Relaxed structures from a DFT study of N on O's site next to N on O's site in HfO2 (P21/c); at a 3-fold site of O

They can include metastable forms, forms that only their symmetry keeps from distorting, and reference structures, such as a clean host or a free molecule. Many lattices were held, and may come from another functional. Learned potentials proposed many of the starting structures, and made any amorphous part.

A supercell with the defect (32 Hf, 2 N and 62 O atoms, charge +2, net moment 2 μB), relaxed in r2SCAN:
96
Lattice="1.7293 0 -10.4475 9.3624 0 5.2101 -5.1136 -10.3633 0.0068" pbc="T T T"
O -1.345 -8.648 -9.652
Hf 0.436 -2.375 -9.339
Hf -2.49 -10.153 -8.91
O -0.748 -6.051 -8.64
O 4.399 -0.819 -8.64
O 1.056 -9.006 -7.927
O 1.104 -3.888 -7.9
O 1.547 -6.512 -7.712
O 1.533 -1.322 -7.733
N 3.685 -3.801 -7.46
O -1.748 -9.476 -7.036
Hf 5.187 -5.42 -6.764
Hf -0.057 -5.396 -6.722
Hf 5.079 -0.197 -6.74
Hf 2.194 -7.981 -6.284
Hf 7.355 -2.814 -6.3
Hf 2.114 -2.721 -6.262
O -1.21 -6.913 -6.02
O 3.863 -6.765 -6.02
O 3.85 -1.625 -5.964
O 5.766 -3.936 -5.353
O 0.631 -9.106 -5.321
O 5.716 -9.107 -5.344
O 0.602 -3.908 -5.323
O 6.238 -6.45 -5.136
O 1.1 -6.428 -5.112
O 6.226 -1.276 -5.119
O 1.098 -1.247 -5.12
O 3.002 -3.591 -4.567
O -2.173 -8.666 -4.413
O 2.944 -8.636 -4.428
O 8.1 -3.484 -4.422
Hf 4.658 -2.383 -4.156
Hf -0.454 -7.578 -4.135
Hf 4.655 -7.537 -4.136
Hf 1.755 -10.158 -3.707
Hf -3.353 -10.136 -3.697
Hf 1.754 -4.979 -3.7
Hf 6.88 -4.974 -3.707
O -1.618 -6.058 -3.42
O 3.458 -6.065 -3.383
O 8.6 -0.877 -3.448
O 3.399 -0.989 -3.343
O 0.159 -9.068 -2.716
O 5.298 -9.021 -2.734
O 5.299 -3.854 -2.736
O 0.18 -3.839 -2.744
O 0.687 -6.536 -2.511
O 5.793 -6.511 -2.519
O 0.648 -1.328 -2.531
O 5.774 -1.34 -2.516
O -2.631 -9.544 -1.786
O 2.496 -9.497 -1.828
O 2.484 -4.275 -1.773
O 7.605 -4.32 -1.813
Hf 9.32 -0.193 -1.554
Hf -0.885 -5.425 -1.549
Hf 4.211 -5.39 -1.526
Hf 4.196 -0.262 -1.513
Hf 1.271 -2.728 -1.199
Hf 1.311 -8.019 -1.109
Hf 6.428 -7.986 -1.103
Hf 6.427 -2.81 -1.119
O -2.08 -6.929 -0.831
O 3.017 -6.887 -0.801
O 8.156 -1.725 -0.841
O 3.004 -1.806 -0.672
O -0.264 -9.129 -0.108
O 4.856 -9.097 -0.121
O -0.052 -3.944 -0.084
O 4.84 -3.907 -0.1
O 0.195 -6.505 0.077
O 5.353 -6.429 0.097
O 0.291 -1.279 0.113
O 5.386 -1.24 0.099
O 2.06 -8.626 0.791
O 7.164 -3.45 0.783
Hf -1.38 -7.612 1.075
Hf 3.782 -7.553 1.057
Hf 8.856 -2.365 1.055
Hf 3.931 -2.315 1.158
Hf 0.896 -10.107 1.528
Hf 0.753 -5.17 1.492
Hf 6.036 -4.971 1.5
O 2.577 -6.034 1.812
N 2.061 -3.404 1.787
O 7.714 -0.847 1.793
O 4.442 -9.024 2.483
O 4.556 -3.838 2.508
O 4.92 -6.514 2.705
O 4.969 -1.315 2.737
O 1.653 -9.453 3.416
O 6.808 -4.316 3.418
Hf 8.456 -0.19 3.686
Hf 5.568 -8.012 4.114
O 7.352 -1.74 4.417

A supercell with the defect (32 Hf, 2 N and 62 O atoms, charge +2, net moment 2 μB), relaxed in HSE06:
96
Lattice="1.7293 0 -10.4475 9.3624 0 5.2101 -5.1136 -10.3633 0.0068" pbc="T T T"
O -1.333 -8.668 -9.672
Hf 0.432 -2.373 -9.34
Hf -2.486 -10.154 -8.911
O -0.76 -6.071 -8.622
O 4.392 -0.83 -8.625
O 1.067 -9.008 -7.935
O 1.113 -3.889 -7.905
O 1.539 -6.508 -7.705
O 1.522 -1.319 -7.728
N 3.688 -3.806 -7.457
O -1.738 -9.46 -7.054
Hf 5.185 -5.427 -6.759
Hf -0.06 -5.394 -6.722
Hf 5.074 -0.197 -6.741
Hf 2.199 -7.982 -6.285
Hf 7.36 -2.816 -6.3
Hf 2.116 -2.715 -6.26
O -1.222 -6.893 -6.001
O 3.858 -6.759 -6.004
O 3.843 -1.615 -5.952
O 5.727 -9.108 -5.352
O 5.779 -3.937 -5.359
O 0.642 -9.104 -5.329
O 0.611 -3.904 -5.33
O 6.228 -6.454 -5.13
O 1.09 -6.428 -5.106
O 6.215 -1.278 -5.112
O 1.089 -1.249 -5.116
O 3.005 -3.594 -4.575
O -2.162 -8.681 -4.432
O 2.955 -8.651 -4.446
O 8.116 -3.504 -4.443
Hf 4.652 -2.382 -4.156
Hf -0.458 -7.576 -4.137
Hf 4.651 -7.538 -4.135
Hf 1.758 -10.157 -3.709
Hf -3.347 -10.135 -3.699
Hf 1.759 -4.977 -3.701
Hf 6.885 -4.974 -3.707
O -1.631 -6.076 -3.401
O 3.449 -6.077 -3.37
O 8.589 -0.893 -3.432
O 3.393 -0.999 -3.33
O 0.191 -3.838 -2.751
O 0.171 -9.067 -2.724
O 5.308 -9.023 -2.742
O 5.31 -3.855 -2.744
O 0.676 -6.532 -2.504
O 5.782 -6.509 -2.512
O 0.639 -1.325 -2.525
O 5.763 -1.338 -2.509
O -2.619 -9.528 -1.805
O 2.507 -9.478 -1.847
O 2.493 -4.261 -1.789
O 7.617 -4.302 -1.833
Hf 9.314 -0.191 -1.555
Hf -0.89 -5.427 -1.549
Hf 4.207 -5.39 -1.527
Hf 4.193 -0.262 -1.514
Hf 1.274 -2.727 -1.205
Hf 1.315 -8.019 -1.11
Hf 6.433 -7.986 -1.103
Hf 6.431 -2.811 -1.12
O -2.093 -6.912 -0.813
O 3.005 -6.869 -0.783
O 8.145 -1.707 -0.824
O 2.997 -1.799 -0.661
O -0.253 -9.128 -0.117
O 4.866 -9.094 -0.13
O -0.031 -3.947 -0.088
O 4.85 -3.904 -0.107
O 0.182 -6.507 0.087
O 5.341 -6.43 0.103
O 0.281 -1.283 0.117
O 5.375 -1.24 0.106
O 2.072 -8.644 0.771
O 7.177 -3.47 0.762
Hf -1.387 -7.615 1.074
Hf 3.777 -7.552 1.056
Hf 8.852 -2.365 1.053
Hf 3.93 -2.311 1.162
Hf 0.901 -10.106 1.526
Hf 0.751 -5.177 1.497
Hf 6.04 -4.969 1.5
O 2.565 -6.051 1.833
N 2.07 -3.422 1.796
O 7.703 -0.864 1.81
O 4.453 -9.026 2.474
O 4.566 -3.84 2.502
O 4.91 -6.514 2.712
O 4.958 -1.314 2.742
O 1.663 -9.438 3.398
O 6.822 -4.297 3.398
Hf 8.451 -0.19 3.684
Hf 5.572 -8.015 4.112
O 7.34 -1.722 4.435

A supercell with the defect (32 Hf, 2 N and 62 O atoms, charge +2, net moment 2 μB), relaxed in PBEsol:
96
Lattice="1.7293 0 -10.4475 9.3624 0 5.2101 -5.1136 -10.3633 0.0068" pbc="T T T"
O -1.341 -8.648 -9.652
Hf 0.439 -2.371 -9.34
Hf -2.493 -10.149 -8.911
O -0.75 -6.049 -8.639
O 4.397 -0.82 -8.64
O 1.057 -9.006 -7.925
O 1.107 -3.885 -7.898
O 1.546 -6.514 -7.715
O 1.534 -1.322 -7.736
N 3.687 -3.804 -7.459
O -1.747 -9.48 -7.035
Hf 5.186 -5.424 -6.76
Hf -0.055 -5.401 -6.722
Hf 5.082 -0.203 -6.741
Hf 2.192 -7.988 -6.284
Hf 7.352 -2.819 -6.299
Hf 2.112 -2.727 -6.262
O -1.212 -6.914 -6.019
O 3.863 -6.772 -6.019
O 3.852 -1.633 -5.969
O 0.631 -9.108 -5.32
O 5.718 -9.109 -5.34
O 0.603 -3.911 -5.322
O 5.766 -3.937 -5.348
O 6.238 -6.45 -5.135
O 1.101 -6.428 -5.114
O 6.225 -1.276 -5.121
O 1.099 -1.246 -5.124
O 3.003 -3.587 -4.565
O -2.171 -8.663 -4.414
O 2.946 -8.637 -4.427
O 8.102 -3.484 -4.422
Hf 4.66 -2.379 -4.155
Hf -0.451 -7.573 -4.135
Hf 4.657 -7.533 -4.135
Hf 1.753 -10.154 -3.707
Hf -3.355 -10.129 -3.698
Hf 1.752 -4.973 -3.7
Hf 6.877 -4.969 -3.706
O -1.621 -6.058 -3.419
O 3.456 -6.063 -3.385
O 8.599 -0.877 -3.447
O 3.4 -0.984 -3.347
O 0.16 -9.066 -2.714
O 5.299 -9.02 -2.732
O 5.3 -3.853 -2.734
O 0.179 -3.838 -2.744
O 0.686 -6.537 -2.513
O 5.791 -6.511 -2.519
O 0.648 -1.329 -2.536
O 5.773 -1.341 -2.518
O -2.629 -9.543 -1.788
O 2.499 -9.498 -1.828
O 2.485 -4.274 -1.777
O 7.607 -4.32 -1.813
Hf 9.323 -0.198 -1.554
Hf -0.884 -5.429 -1.549
Hf 4.212 -5.395 -1.525
Hf 4.197 -0.267 -1.513
Hf 1.268 -2.732 -1.2
Hf 1.309 -8.024 -1.109
Hf 6.426 -7.991 -1.102
Hf 6.424 -2.815 -1.118
O -2.082 -6.928 -0.829
O 3.014 -6.886 -0.799
O 8.155 -1.726 -0.841
O 3.003 -1.807 -0.675
O -0.263 -9.13 -0.107
O 4.856 -9.098 -0.118
O -0.052 -3.944 -0.085
O 4.841 -3.907 -0.098
O 0.195 -6.503 0.074
O 5.352 -6.428 0.096
O 0.29 -1.278 0.109
O 5.386 -1.238 0.097
O 2.061 -8.625 0.791
O 7.165 -3.449 0.782
Hf -1.376 -7.606 1.076
Hf 3.783 -7.547 1.059
Hf 8.858 -2.36 1.054
Hf 3.931 -2.313 1.158
Hf 0.894 -10.104 1.527
Hf 0.753 -5.164 1.494
Hf 6.033 -4.966 1.501
O 2.577 -6.03 1.815
N 2.064 -3.398 1.791
O 7.713 -0.846 1.794
O 4.442 -9.024 2.485
O 4.55 -3.838 2.512
O 4.92 -6.515 2.705
O 4.97 -1.316 2.736
O 1.654 -9.457 3.417
O 6.807 -4.317 3.416
Hf 8.459 -0.195 3.686
Hf 5.566 -8.017 4.115
O 7.35 -1.742 4.418

A supercell with the defect (32 Hf, 2 N and 62 O atoms, charge +2, net moment 2 μB), relaxed in RPBE:
96
Lattice="1.7293 0 -10.4475 9.3624 0 5.2101 -5.1136 -10.3633 0.0068" pbc="T T T"
O -1.369 -8.607 -9.614
Hf 0.442 -2.378 -9.338
Hf -2.493 -10.151 -8.908
O -0.722 -6.011 -8.676
O 4.418 -0.793 -8.67
O 1.041 -9 -7.915
O 1.095 -3.884 -7.89
O 1.564 -6.514 -7.72
O 1.546 -1.325 -7.739
N 3.683 -3.798 -7.462
O -1.769 -9.509 -7.005
Hf 5.186 -5.413 -6.77
Hf -0.054 -5.399 -6.723
Hf 5.083 -0.2 -6.741
Hf 2.188 -7.982 -6.281
Hf 7.354 -2.812 -6.298
Hf 2.11 -2.729 -6.26
O -1.185 -6.953 -6.056
O 3.867 -6.774 -6.047
O 3.86 -1.643 -5.982
O 0.617 -9.113 -5.311
O 5.7 -9.109 -5.334
O 0.589 -3.915 -5.312
O 5.75 -3.937 -5.347
O 1.113 -6.425 -5.12
O 6.25 -6.444 -5.145
O 6.24 -1.275 -5.128
O 1.11 -1.243 -5.124
O 2.998 -3.588 -4.554
O -2.193 -8.636 -4.379
O 2.924 -8.608 -4.396
O 8.076 -3.447 -4.385
Hf 4.663 -2.384 -4.158
Hf -0.45 -7.58 -4.134
Hf 4.659 -7.535 -4.137
Hf 1.754 -10.16 -3.705
Hf -3.359 -10.135 -3.693
Hf 1.748 -4.981 -3.695
Hf 6.876 -4.974 -3.708
O -1.593 -6.021 -3.456
O 8.623 -0.844 -3.483
O 3.472 -6.044 -3.404
O 3.406 -0.975 -3.362
O 0.141 -9.068 -2.707
O 5.282 -9.017 -2.724
O 5.284 -3.853 -2.728
O 0.164 -3.837 -2.734
O 0.701 -6.544 -2.519
O 5.808 -6.515 -2.528
O 0.66 -1.334 -2.54
O 5.787 -1.345 -2.526
O -2.656 -9.575 -1.751
O 2.473 -9.536 -1.791
O 7.58 -4.359 -1.776
O 2.465 -4.302 -1.741
Hf 9.325 -0.196 -1.553
Hf -0.881 -5.424 -1.549
Hf 4.214 -5.393 -1.525
Hf 4.197 -0.263 -1.513
Hf 1.269 -2.732 -1.192
Hf 1.307 -8.022 -1.108
Hf 6.425 -7.988 -1.102
Hf 6.424 -2.812 -1.119
O -2.057 -6.963 -0.865
O 8.181 -1.764 -0.876
O 3.038 -6.922 -0.831
O 3.018 -1.825 -0.692
O -0.279 -9.133 -0.098
O 4.841 -9.103 -0.111
O -0.072 -3.94 -0.076
O 4.825 -3.913 -0.093
O 0.21 -6.498 0.065
O 5.37 -6.427 0.088
O 0.308 -1.274 0.109
O 5.401 -1.236 0.089
O 2.035 -8.587 0.829
O 7.137 -3.413 0.819
Hf -1.373 -7.607 1.076
Hf 3.785 -7.554 1.057
Hf 8.858 -2.364 1.056
Hf 3.934 -2.319 1.151
Hf 0.891 -10.107 1.531
Hf 0.761 -5.16 1.488
Hf 6.033 -4.972 1.501
O 2.604 -5.993 1.772
N 2.044 -3.368 1.788
O 7.737 -0.81 1.759
O 4.426 -9.02 2.493
O 4.543 -3.834 2.514
O 4.932 -6.517 2.697
O 4.986 -1.316 2.731
O 1.634 -9.485 3.452
O 6.78 -4.357 3.457
Hf 8.462 -0.191 3.688
Hf 5.565 -8.01 4.117
O 7.381 -1.781 4.381
